Relaxed surfaces of BeMgI4 (I222)

Miller indices refer to the conventional cell with roughly a = 11.3 Å, b = 6.1 Å, c = 6.9 Å. A slab's termination, or an adsorbate's site, needn't be the most stable one. Unless it was free, the lattice is the bulk crystal's, which may come from another functional.

A (110) slab (3 Be, 12 I and 3 Mg atoms), relaxed in r2SCAN+rVV10:
18
Lattice="6.5554 0 0 -3.2777 6.401 0 0 0 28.9855" pbc="T T F"
I 4.733 3.02 7.122
I 1.879 5.382 8.526
Be 3.298 3.465 9.04
Mg 0.019 3.469 9.077
I 1.883 1.532 9.519
I -1.863 3.94 10.99
I 1.377 6.268 12.585
I 1.823 2.316 13.898
Mg -0.037 0.417 14.493
Be 3.238 0.417 14.493
I -1.455 4.92 15.088
I 4.655 0.967 16.4
I 1.415 3.296 17.995
I -1.395 5.703 19.467
Be 0.02 3.77 19.945
Mg 3.296 3.767 19.908
I 5.157 1.853 20.459
I 1.455 4.216 21.863

A (010) slab (5 Be, 20 I and 5 Mg atoms), relaxed in r2SCAN+rVV10:
30
Lattice="6.5554 0 0 0 11.2067 0 0 0 29.5328" pbc="T T F"
I 5.128 1.383 7.092
I 1.427 9.823 7.092
Be 0 0 8.504
Mg 3.278 0 8.531
I 1.408 1.419 9.911
I 5.147 9.787 9.911
I 4.697 4.226 10.253
I 1.858 6.981 10.253
Mg 0 5.603 11.69
Be 3.278 5.603 11.68
I 1.865 4.201 13.096
I 4.691 7.005 13.096
I 5.139 1.386 13.341
I 1.416 9.82 13.341
Be 0 0 14.766
Mg 3.278 0 14.766
I 1.416 1.386 16.192
I 5.139 9.82 16.192
I 4.691 4.201 16.437
I 1.865 7.005 16.437
Mg 0 5.603 17.843
Be 3.278 5.603 17.853
I 1.858 4.226 19.28
I 4.697 6.981 19.28
I 5.147 1.419 19.622
I 1.408 9.787 19.622
Be 0 0 21.029
Mg 3.278 0 21.002
I 1.427 1.383 22.441
I 5.128 9.823 22.441
